Relaxed structures: Fm-3m TiN(100) on R-3m GeSb2Te4(0001)

5 cells of TiN(100) on 3 of GeSb2Te4(0001), with [001] along [1-210]; the film is strained by +4.6% and +0.6% in the plane and −0.8% along its normal. The learned potential PET-MAD placed the film on the substrate, for up to three pairs of terminations. DFT then relaxed up to 6 Å on each side of the interface, with the rest of the substrate held and the rest of the film rigid, and the same atoms of each slab alone.

The interface (6 Ge, 30 N, 12 Sb, 24 Te and 30 Ti atoms), relaxed in r2SCAN+rVV10:
102
Lattice="4.2598 0 0 -2.1299 11.0674 0 0 0 51.2" pbc="T T F"
Te 0.002 2.46 6.637
Te 2.132 6.149 6.637
Te 0.002 9.838 6.637
Sb 2.136 1.232 8.336
Sb 0.006 4.921 8.336
Sb 2.136 8.61 8.336
Te 0.001 0.002 10.347
Te 2.131 3.692 10.347
Te 0.001 7.381 10.347
Ge 0 2.459 12.003
Ge 2.13 6.149 12.003
Ge 0 9.838 12.003
Te 2.13 1.23 13.692
Te 0 4.919 13.692
Te 2.13 8.608 13.692
Sb 0 0 15.701
Sb 2.13 3.689 15.701
Sb 0 7.378 15.701
Te 0 2.459 17.401
Te 2.13 6.149 17.401
Te 0 9.838 17.401
Te 2.13 1.23 20.356
Te 0 4.919 20.356
Te 2.13 8.608 20.356
Sb 0 0 22.056
Sb 2.13 3.689 22.056
Sb 0 7.378 22.056
Te 0 2.459 24.064
Te 2.13 6.149 24.064
Te 0 9.838 24.064
Ge 2.13 1.23 25.753
Ge 0 4.919 25.753
Ge 2.13 8.608 25.753
Te 2.096 3.695 27.445
Te -2.069 11.049 27.434
Te -0.021 7.371 27.48
Sb -0.037 2.485 29.407
Sb 2.241 6.166 29.425
Sb -0.058 9.848 29.381
Te 2.055 1.257 31.131
Te -0.055 4.844 31.166
Te 2.33 8.599 31.182
Ti 1.428 1.879 34.131
N 3.568 1.896 34.079
Ti -0.708 4.129 34.134
N 1.436 4.119 34.081
N -0.729 6.345 34.096
N 1.374 8.537 34.118
N -0.723 10.737 34.093
Ti 1.406 6.338 34.18
Ti -0.738 8.539 34.157
Ti 1.409 10.743 34.176
N 1.421 1.9 36.141
N -0.711 4.112 36.142
N 1.411 10.759 36.15
Ti 3.552 1.917 36.163
Ti 1.42 4.093 36.163
Ti -0.722 6.322 36.179
N 1.409 6.322 36.153
N -0.728 8.541 36.157
Ti 1.4 8.542 36.189
Ti -0.719 10.76 36.178
Ti 1.415 1.902 38.243
Ti -0.714 4.112 38.242
Ti 1.412 6.327 38.248
Ti 1.412 10.755 38.247
N 3.546 1.9 38.279
N 1.415 4.114 38.279
N -0.718 6.328 38.285
Ti -0.72 8.541 38.252
N 1.41 8.541 38.29
N -0.717 10.755 38.284
N 1.415 1.901 40.346
N -0.715 4.114 40.346
N 1.415 6.327 40.346
N -0.715 8.541 40.346
N 1.415 10.754 40.346
Ti 3.543 1.901 40.371
Ti 1.413 4.115 40.371
Ti -0.717 6.328 40.371
Ti 1.413 8.542 40.371
Ti -0.717 10.755 40.371
Ti 1.413 1.9 42.437
Ti -0.717 4.113 42.437
Ti 1.413 6.327 42.437
Ti -0.717 8.54 42.437
Ti 1.413 10.754 42.437
N 3.544 1.899 42.457
N 1.414 4.113 42.457
N -0.716 6.326 42.457
N 1.414 8.54 42.457
N -0.716 10.753 42.457
Ti 3.545 1.898 44.414
Ti 1.415 4.111 44.414
Ti -0.715 6.325 44.414
Ti 1.415 8.538 44.414
Ti -0.715 10.752 44.414
N 1.416 1.902 44.572
N -0.714 4.115 44.572
N 1.416 6.329 44.572
N -0.714 8.542 44.572
N 1.416 10.756 44.572

The strained slab of Fm-3m TiN(100) alone (30 N and 30 Ti atoms), relaxed in r2SCAN+rVV10:
60
Lattice="4.2598 0 0 -2.1299 11.0674 0 0 0 24" pbc="T T F"
N 3.553 1.909 6.73
N 1.423 4.123 6.73
N -0.707 6.336 6.73
N 1.423 8.55 6.73
N -0.707 10.763 6.73
Ti 1.423 1.909 6.88
Ti -0.707 4.122 6.88
Ti 1.423 6.336 6.88
Ti -0.707 8.549 6.88
Ti 1.423 10.763 6.88
N 1.423 1.909 8.843
N -0.706 4.123 8.843
N 1.424 6.336 8.843
N -0.707 8.55 8.843
N 1.423 10.763 8.843
Ti 3.553 1.909 8.87
Ti 1.423 4.123 8.87
Ti -0.707 6.336 8.87
Ti 1.423 8.55 8.87
Ti -0.706 10.763 8.87
Ti 1.423 1.909 10.929
Ti -0.706 4.123 10.929
Ti 1.423 6.336 10.929
Ti -0.706 8.55 10.929
Ti 1.423 10.763 10.929
N 3.554 1.909 10.972
N 1.424 4.123 10.972
N -0.706 6.336 10.972
N 1.424 8.55 10.972
N -0.706 10.763 10.972
N 1.425 1.91 13.033
N -0.705 4.123 13.033
N 1.425 6.337 13.033
N -0.705 8.55 13.033
N 1.425 10.764 13.033
Ti 3.553 1.91 13.058
Ti 1.423 4.124 13.058
Ti -0.707 6.337 13.058
Ti 1.423 8.551 13.058
Ti -0.707 10.764 13.058
Ti 1.423 1.909 15.124
N 3.554 1.908 15.144
Ti -0.707 4.122 15.124
N 1.424 4.122 15.144
N -0.706 6.335 15.144
Ti 1.423 6.336 15.124
Ti -0.707 8.549 15.124
N 1.424 8.549 15.144
N -0.706 10.762 15.144
Ti 1.423 10.763 15.124
Ti 3.555 1.907 17.101
Ti 1.425 4.12 17.101
Ti -0.705 6.334 17.101
Ti 1.425 8.547 17.101
Ti -0.705 10.761 17.101
N 1.425 1.911 17.259
N -0.704 4.124 17.259
N 1.425 6.338 17.259
N -0.704 8.551 17.259
N 1.425 10.765 17.259
